Relaxed surfaces of Ti4TaN4 (I4/m)

Miller indices refer to the conventional cell with roughly a = 6.7 Å, c = 4.3 Å. A slab's termination, or an adsorbate's site, needn't be the most stable one. Unless it was free, the lattice is the bulk crystal's, which may come from another functional.

A (001) slab (20 N, 5 Ta and 20 Ti atoms), relaxed in r2SCAN+rVV10:
45
Lattice="6.6699 0 0 0 6.6699 0 0 0 23.445" pbc="T T F"
N 4.642 0.714 7.359
N 0.714 2.028 7.359
N 5.956 4.642 7.359
N 2.028 5.956 7.359
Ta 0 0 7.504
Ti 2.613 1.229 7.572
Ti 5.441 2.613 7.572
Ti 1.229 4.057 7.572
Ti 4.057 5.441 7.572
Ti 4.667 0.657 9.609
N 2.677 1.312 9.603
Ti 0.657 2.003 9.609
N 5.357 2.677 9.603
Ta 3.335 3.335 9.573
N 1.312 3.993 9.603
Ti 6.013 4.667 9.609
N 3.993 5.357 9.603
Ti 2.003 6.013 9.609
Ta 0 0 11.723
N 4.642 0.685 11.723
Ti 2.658 1.287 11.723
N 0.685 2.028 11.723
Ti 5.382 2.658 11.723
Ti 1.287 4.012 11.723
N 5.985 4.642 11.723
Ti 4.012 5.382 11.723
N 2.028 5.985 11.723
Ti 4.667 0.657 13.836
N 2.677 1.312 13.842
Ti 0.657 2.003 13.836
N 5.357 2.677 13.842
N 1.312 3.993 13.842
Ti 6.013 4.667 13.836
N 3.993 5.357 13.842
Ti 2.003 6.013 13.836
Ta 3.335 3.335 13.872
Ta 0 0 15.941
Ti 2.613 1.229 15.873
Ti 5.441 2.613 15.873
Ti 1.229 4.057 15.873
Ti 4.057 5.441 15.873
N 4.642 0.714 16.086
N 0.714 2.028 16.086
N 5.956 4.642 16.086
N 2.028 5.956 16.086

A (310) slab (20 N, 5 Ta and 20 Ti atoms), relaxed in r2SCAN+rVV10:
45
Lattice="4.2725 0 0 2.1363 10.5461 0 0 0 23.409" pbc="T T F"
N 4.273 0.008 7.369
N 4.273 4.198 7.386
N 2.136 6.325 7.445
N 4.273 8.41 7.377
Ta 4.273 2.095 7.579
Ti 2.136 4.327 7.593
Ti 4.273 6.341 7.597
Ti 2.136 8.402 7.572
Ti 4.273 10.399 7.592
Ti 0 0 9.6
N 2.136 0.007 9.588
Ti 2.136 2.102 9.595
N 4.273 2.1 9.581
N 2.136 4.234 9.572
Ti 4.273 4.239 9.559
Ti 2.136 6.313 9.636
N 4.273 6.297 9.615
Ta 4.273 8.412 9.609
Ti 2.136 0.005 11.621
N 0 -0.001 11.674
N 2.136 2.088 11.683
Ti 4.273 2.082 11.67
Ta 2.136 4.218 11.705
N 2.136 6.349 11.726
Ti 4.273 6.354 11.739
N 4.273 8.438 11.735
Ti 2.136 8.432 11.788
Ta 4.273 0.024 13.8
Ti 2.136 2.124 13.773
N 4.273 2.14 13.794
N 2.136 4.203 13.837
Ti 4.273 4.198 13.85
Ti 2.136 6.335 13.814
N 4.273 6.337 13.828
N 2.136 8.43 13.821
Ti 4.273 8.437 13.809
Ti 2.136 0.035 15.837
Ti 4.273 2.096 15.812
Ti 2.136 4.11 15.816
Ta 4.273 6.342 15.83
Ti 2.136 8.584 15.817
N 4.273 0.026 16.032
N 2.136 2.112 15.964
N 4.273 4.239 16.023
N 4.273 8.429 16.04
